Relaxed structures: Fm-3m CsF(110) on Cmcm KCuO2(110)

4 cells of CsF(110) on 3 of KCuO2(110), with [001] along [1-10]; the film is strained by +3.9% and −3.6% in the plane and +0.5% along its normal. The learned potential PET-MAD placed the film on the substrate, for up to three pairs of terminations. DFT then relaxed up to 6 Å on each side of the interface, with the rest of the substrate held and the rest of the film rigid, and the same atoms of each slab alone.

The interface (36 Cs, 36 Cu, 36 F, 36 K and 72 O atoms), relaxed in r2SCAN+rVV10:
216
Lattice="0 6.1815 0 -16.2189 0 0 0 0 56" pbc="T T F"
K -12.163 0.856 7.054
K -6.756 0.856 7.054
K -1.35 0.856 7.054
O -16.2 5.05 7.944
O -10.794 5.05 7.944
O -5.388 5.05 7.944
O -13.528 5.05 7.948
O -8.122 5.05 7.948
O -2.715 5.05 7.948
Cu -14.864 3.853 8.189
Cu -12.162 3.885 8.193
Cu -9.458 3.853 8.189
Cu -6.755 3.885 8.193
Cu -4.052 3.853 8.189
Cu -1.349 3.885 8.193
O -13.501 2.685 8.482
O -10.823 2.684 8.477
O -8.094 2.685 8.482
O -5.417 2.684 8.477
O -2.688 2.685 8.482
O -0.011 2.684 8.477
K -14.867 0.643 9.501
K -9.46 0.643 9.501
K -4.054 0.643 9.501
K -12.163 2.689 11.067
K -6.757 2.689 11.067
K -1.351 2.689 11.067
O -16.193 0.595 11.923
O -13.541 0.595 11.923
O -10.787 0.595 11.923
O -8.135 0.595 11.923
O -5.381 0.595 11.923
O -2.729 0.595 11.923
Cu -12.164 5.657 12.338
Cu -6.758 5.657 12.338
Cu -1.352 5.657 12.338
Cu -14.867 5.602 12.359
Cu -9.461 5.602 12.359
Cu -4.055 5.602 12.359
O -13.49 4.483 12.774
O -10.838 4.483 12.774
O -8.084 4.483 12.774
O -5.432 4.483 12.774
O -2.678 4.483 12.774
O -0.025 4.483 12.774
K -14.867 2.365 13.56
K -9.461 2.365 13.56
K -4.055 2.365 13.56
K -12.164 4.209 15.17
K -6.758 4.209 15.17
K -1.352 4.209 15.17
O -16.193 2.091 15.955
O -13.541 2.091 15.955
O -10.787 2.091 15.955
O -8.135 2.091 15.955
O -5.381 2.091 15.955
O -2.729 2.091 15.955
Cu -14.867 0.916 16.391
Cu -9.461 0.916 16.391
Cu -4.055 0.916 16.391
Cu -12.164 0.972 16.371
Cu -6.758 0.972 16.371
Cu -1.352 0.972 16.371
O -13.49 5.979 16.806
O -10.838 5.979 16.806
O -8.084 5.979 16.806
O -5.432 5.979 16.806
O -2.678 5.979 16.806
O -0.025 5.979 16.806
K -14.867 3.862 17.592
K -9.461 3.862 17.592
K -4.055 3.862 17.592
K -12.164 5.705 19.202
K -6.758 5.705 19.202
K -1.352 5.705 19.202
O -16.193 3.588 19.988
O -13.541 3.588 19.988
O -10.787 3.588 19.988
O -8.135 3.588 19.988
O -5.381 3.588 19.988
O -2.729 3.588 19.988
Cu -14.867 2.413 20.424
Cu -9.461 2.413 20.424
Cu -4.055 2.413 20.424
Cu -12.164 2.468 20.403
Cu -6.758 2.468 20.403
Cu -1.352 2.468 20.403
O -13.49 1.294 20.839
O -10.838 1.294 20.839
O -8.084 1.294 20.839
O -5.432 1.294 20.839
O -2.678 1.294 20.839
O -0.025 1.294 20.839
K -14.867 5.358 21.625
K -9.461 5.358 21.625
K -4.055 5.358 21.625
K -12.164 1.02 23.234
K -6.758 1.02 23.234
K -1.352 1.02 23.234
O -16.193 5.084 24.02
O -13.541 5.084 24.02
O -10.787 5.084 24.02
O -8.135 5.084 24.02
O -5.381 5.084 24.02
O -2.729 5.084 24.02
Cu -12.164 3.965 24.435
Cu -6.758 3.965 24.435
Cu -1.352 3.965 24.435
Cu -14.867 3.909 24.456
Cu -9.461 3.909 24.456
Cu -4.055 3.909 24.456
O -13.49 2.8 24.87
O -10.839 2.804 24.88
O -8.084 2.801 24.873
O -5.432 2.801 24.873
O -2.677 2.803 24.879
O -0.026 2.8 24.871
K -14.868 0.694 25.666
K -9.469 0.694 25.654
K -4.051 0.694 25.654
K -12.216 2.608 27.336
K -6.762 2.596 27.31
K -1.312 2.608 27.333
O -16.202 0.481 28.074
O -13.546 0.481 28.078
O -10.804 0.477 28.063
O -8.135 0.467 28.063
O -5.395 0.468 28.064
O -2.726 0.479 28.062
Cu -14.874 5.502 28.497
Cu -9.474 5.499 28.495
Cu -6.764 5.536 28.505
Cu -4.055 5.5 28.493
Cu -12.177 5.552 28.512
Cu -1.353 5.552 28.507
O -13.513 4.393 28.94
O -8.105 4.388 28.94
O -5.423 4.388 28.937
O -0.017 4.394 28.937
O -10.842 4.422 29.008
O -2.687 4.422 29.002
K -9.521 2.267 29.657
K -4.005 2.269 29.663
K -14.886 2.235 29.976
F -0.525 1.968 31.843
F -13.049 1.951 31.85
Cs -12.831 5.061 31.861
Cs -8.79 5.087 31.937
Cs -4.784 5.104 31.933
Cs -0.735 5.067 31.855
F -8.88 1.899 32.025
F -4.692 1.917 32.022
F -14.896 5.056 33.926
F -2.732 5.065 33.948
Cs -14.899 1.975 34.036
Cs -10.941 1.968 33.973
Cs -6.786 2.002 34.01
Cs -2.634 1.987 33.971
F -10.839 5.047 33.953
F -6.785 5.082 33.962
F -8.846 1.986 36.121
F -4.727 1.99 36.121
Cs -12.875 5.069 36.139
Cs -8.823 5.078 36.141
Cs -4.748 5.082 36.14
Cs -0.701 5.079 36.137
F -12.872 1.977 36.17
F -0.705 1.989 36.17
Cs -14.897 1.987 38.271
Cs -10.842 1.987 38.271
Cs -6.787 1.987 38.271
Cs -2.733 1.987 38.271
F -14.897 5.078 38.271
F -10.842 5.078 38.271
F -6.787 5.078 38.271
F -2.733 5.078 38.271
F -12.87 1.987 40.386
F -8.815 1.987 40.386
F -4.76 1.987 40.386
F -0.705 1.987 40.386
Cs -12.87 5.078 40.386
Cs -8.815 5.078 40.386
Cs -4.76 5.078 40.386
Cs -0.705 5.078 40.386
Cs -14.897 1.987 42.502
Cs -10.842 1.987 42.502
Cs -6.787 1.987 42.502
Cs -2.733 1.987 42.502
F -14.897 5.078 42.502
F -10.842 5.078 42.502
F -6.787 5.078 42.502
F -2.733 5.078 42.502
F -12.867 1.984 44.599
F -8.812 1.984 44.599
F -4.757 1.984 44.599
F -0.703 1.984 44.599
Cs -12.882 5.077 44.661
Cs -8.827 5.077 44.661
Cs -4.772 5.077 44.661
Cs -0.718 5.077 44.661
Cs -14.885 1.995 46.777
Cs -10.83 1.995 46.777
Cs -6.775 1.995 46.777
Cs -2.721 1.995 46.777
F -14.901 5.08 46.917
F -10.847 5.08 46.917
F -6.792 5.08 46.917
F -2.737 5.08 46.917
F -12.858 1.978 48.731
F -8.803 1.978 48.731
F -4.748 1.978 48.731
F -0.693 1.978 48.731
Cs -12.87 5.079 48.906
Cs -8.816 5.079 48.906
Cs -4.761 5.079 48.906
Cs -0.706 5.079 48.906

The strained slab of Fm-3m CsF(110) alone (36 Cs and 36 F atoms), relaxed in r2SCAN+rVV10:
72
Lattice="0 6.1815 0 -16.2189 0 0 0 0 30.24" pbc="T T F"
Cs -8.826 4.851 6.67
Cs -0.71 4.926 6.655
Cs -12.864 5.29 6.666
Cs -4.775 5.272 6.66
F -8.821 1.487 6.806
F -0.704 1.566 6.791
F -4.771 2.431 6.794
F -12.858 2.46 6.802
F -14.902 5.101 8.632
F -10.848 5.071 8.647
F -6.793 5.059 8.639
F -2.74 5.1 8.63
Cs -14.897 2.01 8.723
Cs -10.841 1.982 8.736
Cs -6.79 1.972 8.728
Cs -2.733 2.009 8.721
F -12.874 1.831 10.906
F -4.761 1.834 10.904
F -8.815 2.151 10.909
F -0.707 2.163 10.905
Cs -12.875 4.998 10.868
Cs -4.763 4.995 10.866
Cs -8.817 5.165 10.868
Cs -0.709 5.182 10.865
Cs -14.9 1.996 13.009
Cs -10.845 1.996 13.009
Cs -6.79 1.996 13.009
Cs -2.736 1.996 13.009
F -14.9 5.087 13.009
F -10.845 5.087 13.009
F -6.79 5.087 13.009
F -2.736 5.087 13.009
F -12.872 1.996 15.124
F -8.818 1.996 15.124
F -4.763 1.996 15.124
F -0.708 1.996 15.124
Cs -12.872 5.087 15.124
Cs -8.818 5.087 15.124
Cs -4.763 5.087 15.124
Cs -0.708 5.087 15.124
Cs -14.9 1.996 17.239
Cs -10.845 1.996 17.239
Cs -6.79 1.996 17.239
Cs -2.736 1.996 17.239
F -14.9 5.087 17.239
F -10.845 5.087 17.239
F -6.79 5.087 17.239
F -2.736 5.087 17.239
F -12.87 1.992 19.337
F -8.815 1.992 19.337
F -4.76 1.992 19.337
F -0.706 1.992 19.337
Cs -12.885 5.086 19.399
Cs -8.83 5.086 19.399
Cs -4.775 5.086 19.399
Cs -0.72 5.086 19.399
Cs -14.888 2.004 21.515
Cs -10.833 2.004 21.515
Cs -6.778 2.004 21.515
Cs -2.724 2.004 21.515
F -14.904 5.089 21.655
F -10.849 5.089 21.655
F -6.795 5.089 21.655
F -2.74 5.089 21.655
F -12.861 1.987 23.469
F -8.806 1.987 23.469
F -4.751 1.987 23.469
F -0.696 1.987 23.469
Cs -12.873 5.088 23.644
Cs -8.819 5.088 23.644
Cs -4.764 5.088 23.644
Cs -0.709 5.088 23.644
